Relaxed surfaces of Hf4NbN5 (I4/m)

Miller indices refer to the conventional cell with roughly a = 7.2 Å, c = 4.5 Å. A slab's termination, or an adsorbate's site, needn't be the most stable one. Unless it was free, the lattice is the bulk crystal's, which may come from another functional.

A (310) slab (16 Hf, 20 N and 4 Nb atoms), relaxed in RPBE:
40
Lattice="4.5481 0 0 2.274 11.3859 0 0 0 21.9467" pbc="T T F"
N 4.548 0.006 7.447
N 2.274 2.238 7.463
N 4.548 4.549 7.451
N 2.275 6.88 7.512
Hf 4.548 2.301 7.647
Hf 4.548 6.756 7.624
N 4.548 9.115 7.556
Hf 2.274 0.031 7.681
Nb 2.274 4.531 7.75
Hf 2.274 9.137 7.692
N 4.548 6.849 9.738
N 2.274 0.012 9.799
Hf 2.274 2.337 9.778
N 4.548 2.312 9.817
Hf 4.548 4.58 9.838
N 2.274 9.055 9.79
N 2.274 4.553 9.942
Hf 2.274 6.756 9.853
Hf 4.548 9.108 9.911
Nb 2.274 11.383 9.857
N 2.274 2.278 12.005
Hf 2.274 9.109 12.036
Hf 2.274 0.076 12.094
Hf 4.548 2.251 12.109
N 4.548 4.519 12.13
N 2.274 6.82 12.148
Nb 4.548 6.834 12.089
Hf 2.274 4.495 12.169
N 4.548 9.162 12.157
N 2.274 11.369 12.209
Nb 2.274 2.3 14.197
Hf 4.548 0.076 14.323
Hf 4.548 4.531 14.3
Hf 2.274 6.8 14.265
Hf 4.548 9.081 14.255
N 2.274 9.102 14.391
N 4.548 11.337 14.435
N 4.548 2.282 14.496
N 2.274 4.594 14.483
N 4.548 6.826 14.499

A (310) slab with O added as an adsorbate (32 Hf, 40 N, 8 Nb and 1 O atoms), relaxed in RPBE with the first 40 atoms held:
81
Lattice="9.0961 0 0 2.274 11.3859 0 0 0 21.9467" pbc="T T F"
N 4.548 0.006 6.197
N 9.096 0.006 6.197
N 2.274 2.238 6.213
N 6.822 2.238 6.213
N 4.548 4.549 6.201
N 9.096 4.549 6.201
N 2.275 6.88 6.262
N 6.823 6.88 6.262
N 4.548 9.115 6.306
N 9.096 9.115 6.306
Hf 2.274 0.031 6.431
Hf 6.822 0.031 6.431
Hf 4.548 2.301 6.397
Hf 9.096 2.301 6.397
Hf 4.548 6.756 6.374
Hf 9.096 6.756 6.374
Hf 2.274 9.137 6.442
Hf 6.822 9.137 6.442
Nb 2.274 4.531 6.5
Nb 6.822 4.531 6.5
N 2.274 0.012 8.549
N 6.822 0.012 8.549
Hf 2.274 2.337 8.528
Hf 6.822 2.337 8.528
N 4.548 6.849 8.488
N 9.096 6.849 8.488
N 2.274 9.055 8.54
N 6.822 9.055 8.54
N 4.548 2.312 8.567
N 9.096 2.312 8.567
Hf 4.548 4.58 8.588
Hf 9.096 4.58 8.588
Hf 2.274 6.756 8.603
Hf 6.822 6.756 8.603
Nb 2.274 11.383 8.607
Nb 6.822 11.383 8.607
N 2.274 4.553 8.692
N 6.822 4.553 8.692
Hf 4.548 9.108 8.661
Hf 9.096 9.108 8.661
N 2.272 2.263 10.765
N 6.824 2.268 10.765
Nb 4.548 6.849 10.827
Nb 9.096 6.854 10.835
Hf 6.822 9.134 10.79
Hf 2.276 9.185 10.796
N 9.096 0.011 10.939
Hf 2.217 0.068 10.86
Hf 6.879 0.071 10.859
Hf 9.096 2.211 10.874
Hf 4.548 2.259 10.859
Hf 2.267 4.492 10.923
N 4.548 4.53 10.877
Hf 6.828 4.497 10.927
N 9.096 4.519 10.884
N 2.274 6.842 10.891
N 6.822 6.836 10.893
N 4.548 9.167 10.911
N 9.097 9.171 10.909
N 4.548 0.008 10.981
Nb 2.289 2.381 12.955
Nb 6.806 2.382 12.955
Hf 4.547 4.551 13.047
Hf 9.098 4.554 13.045
Hf 2.27 6.812 13.009
Hf 6.827 6.811 13.013
Hf 4.536 9.105 13.01
Hf 9.107 9.103 13.008
Hf 4.549 0.088 13.083
N 2.276 9.084 13.107
N 6.821 9.124 13.139
N 4.577 11.347 13.119
N 9.068 11.351 13.118
N 4.547 2.294 13.23
N 9.096 2.327 13.171
N 2.274 4.621 13.244
N 6.821 4.629 13.247
N 4.548 6.853 13.234
N 9.097 6.859 13.245
Hf 9.094 0.088 13.666
O 11.368 11.383 15.468

A (310) slab with O added as an adsorbate (32 Hf, 40 N, 8 Nb and 1 O atoms), relaxed in RPBE with the first 40 atoms held:
81
Lattice="9.0961 0 0 2.274 11.3859 0 0 0 21.9467" pbc="T T F"
N 4.548 0.006 6.197
N 9.096 0.006 6.197
N 2.274 2.238 6.213
N 6.822 2.238 6.213
N 4.548 4.549 6.201
N 9.096 4.549 6.201
N 2.275 6.88 6.262
N 6.823 6.88 6.262
N 4.548 9.115 6.306
N 9.096 9.115 6.306
Hf 2.274 0.031 6.431
Hf 6.822 0.031 6.431
Hf 4.548 2.301 6.397
Hf 9.096 2.301 6.397
Hf 4.548 6.756 6.374
Hf 9.096 6.756 6.374
Hf 2.274 9.137 6.442
Hf 6.822 9.137 6.442
Nb 2.274 4.531 6.5
Nb 6.822 4.531 6.5
N 2.274 0.012 8.549
N 6.822 0.012 8.549
Hf 2.274 2.337 8.528
Hf 6.822 2.337 8.528
N 4.548 6.849 8.488
N 9.096 6.849 8.488
N 2.274 9.055 8.54
N 6.822 9.055 8.54
N 4.548 2.312 8.567
N 9.096 2.312 8.567
Hf 4.548 4.58 8.588
Hf 9.096 4.58 8.588
Hf 2.274 6.756 8.603
Hf 6.822 6.756 8.603
Nb 2.274 11.383 8.607
Nb 6.822 11.383 8.607
N 2.274 4.553 8.692
N 6.822 4.553 8.692
Hf 4.548 9.108 8.661
Hf 9.096 9.108 8.661
N 6.822 2.283 10.733
Hf 2.276 0.077 10.803
N 2.274 2.279 10.836
Hf 4.567 2.256 10.849
Hf 2.282 9.115 10.791
Hf 6.817 9.111 10.794
Hf 6.821 0.09 10.862
Hf 9.076 2.255 10.851
Hf 2.271 4.496 10.864
N 4.542 4.532 10.893
Hf 6.824 4.481 10.924
N 9.102 4.518 10.89
N 2.273 6.81 10.902
N 6.823 6.817 10.891
Nb 9.101 6.833 10.875
Nb 4.542 6.863 10.891
N 4.549 9.188 10.904
N 9.096 9.167 10.9
N 2.283 11.374 10.964
N 6.814 11.376 10.961
Nb 6.821 2.293 12.935
Hf 2.272 6.824 13.012
Hf 6.823 6.807 13.019
Hf 4.552 9.063 13.005
Hf 9.091 9.076 13.004
N 2.273 0.007 13.132
Hf 4.553 0.079 13.074
Hf 9.089 0.079 13.078
N 4.511 2.285 13.147
Hf 4.557 4.534 13.054
Hf 9.088 4.536 13.052
N 2.275 4.557 13.133
N 9.131 2.281 13.15
N 6.821 4.592 13.237
N 2.275 9.103 13.15
N 6.821 9.113 13.152
N 9.098 11.345 13.201
N 4.545 6.828 13.281
N 9.099 6.823 13.277
Nb 2.274 2.293 13.631
O 2.275 2.302 15.363

A (310) slab (32 Hf, 40 N and 8 Nb atoms), relaxed in RPBE with the first 40 atoms held:
80
Lattice="9.0961 0 0 2.274 11.3859 0 0 0 21.9467" pbc="T T F"
N 4.548 0.006 6.197
N 9.096 0.006 6.197
N 2.274 2.238 6.213
N 6.822 2.238 6.213
N 4.548 4.549 6.201
N 9.096 4.549 6.201
N 2.275 6.88 6.262
N 6.823 6.88 6.262
N 4.548 9.115 6.306
N 9.096 9.115 6.306
Hf 2.274 0.031 6.431
Hf 6.822 0.031 6.431
Hf 4.548 2.301 6.397
Hf 9.096 2.301 6.397
Hf 4.548 6.756 6.374
Hf 9.096 6.756 6.374
Hf 2.274 9.137 6.442
Hf 6.822 9.137 6.442
Nb 2.274 4.531 6.5
Nb 6.822 4.531 6.5
N 2.274 0.012 8.549
N 6.822 0.012 8.549
Hf 2.274 2.337 8.528
Hf 6.822 2.337 8.528
N 4.548 6.849 8.488
N 9.096 6.849 8.488
N 2.274 9.055 8.54
N 6.822 9.055 8.54
N 4.548 2.312 8.567
N 9.096 2.312 8.567
Hf 4.548 4.58 8.588
Hf 9.096 4.58 8.588
Hf 2.274 6.756 8.603
Hf 6.822 6.756 8.603
Nb 2.274 11.383 8.607
Nb 6.822 11.383 8.607
N 2.274 4.553 8.692
N 6.822 4.553 8.692
Hf 4.548 9.108 8.661
Hf 9.096 9.108 8.661
Hf 2.273 0.082 10.843
Hf 6.822 0.083 10.843
N 2.274 2.279 10.756
N 6.822 2.279 10.756
Nb 4.548 6.857 10.843
Nb 9.096 6.855 10.847
Hf 2.275 9.119 10.789
Hf 6.823 9.119 10.789
Hf 4.548 2.264 10.859
Hf 9.096 2.264 10.86
Hf 2.272 4.494 10.922
N 4.548 4.537 10.885
Hf 6.822 4.493 10.921
N 9.096 4.536 10.884
N 2.275 6.822 10.89
N 6.822 6.821 10.889
N 4.549 9.174 10.902
N 9.097 9.174 10.902
N 2.274 11.381 10.959
N 6.821 11.381 10.96
Nb 2.272 2.328 12.948
Nb 6.821 2.325 12.948
Hf 2.273 6.807 13.013
Hf 6.823 6.807 13.013
Hf 4.547 9.09 13.001
Hf 9.096 9.089 13.001
Hf 4.547 0.092 13.074
Hf 9.095 0.092 13.074
Hf 4.549 4.541 13.054
Hf 9.097 4.542 13.053
N 2.274 9.118 13.141
N 6.822 9.119 13.141
N 2.274 4.61 13.242
N 6.821 4.609 13.241
N 4.548 6.839 13.249
N 4.548 11.351 13.18
N 9.097 11.35 13.181
N 4.547 2.294 13.253
N 9.095 2.293 13.253
N 9.095 6.839 13.252
